Relaxed structures from a DFT study of perovskite CaZrO3; (110) film at -2% biaxial strain

They can include metastable forms, forms that only their symmetry keeps from distorting, and reference structures, such as a clean host or a free molecule. Many lattices were held, and may come from another functional. Learned potentials proposed many of the starting structures, and made any amorphous part.

A crystal, started in the perovskite structure (CaZrO3), relaxed in PBEsol while clamped as a (110) film:
{"group": "Pnma", "cell": {"a": 5.785, "b": 7.822, "c": 5.531}, "sites": [["Ca", "4c", 0.0548, 0.75, 0.4855], ["O", "4c", 0.0451, 0.25, 0.1145], ["O", "8d", 0.2004, 0.0592, 0.6973], ["Zr", "4a", 0, 0, 0]]}

A crystal, started in the perovskite structure (CaZrO3), relaxed in r2SCAN+rVV10 while clamped as a (110) film:
{"group": "Pnma", "cell": {"a": 5.798, "b": 7.839, "c": 5.543}, "sites": [["Ca", "4c", 0.0551, 0.75, 0.486], ["O", "4c", 0.0448, 0.25, 0.1138], ["O", "8d", 0.1999, 0.0586, 0.6965], ["Zr", "4a", 0, 0, 0]]}

A crystal, started in the perovskite structure (CaZrO3), relaxed in LDA while clamped as a (110) film:
{"group": "Pnma", "cell": {"a": 5.738, "b": 7.751, "c": 5.48}, "sites": [["Ca", "4c", 0.0567, 0.75, 0.4847], ["O", "4c", 0.0471, 0.25, 0.1175], ["O", "8d", 0.1996, 0.0608, 0.6963], ["Zr", "4a", 0, 0, 0]]}
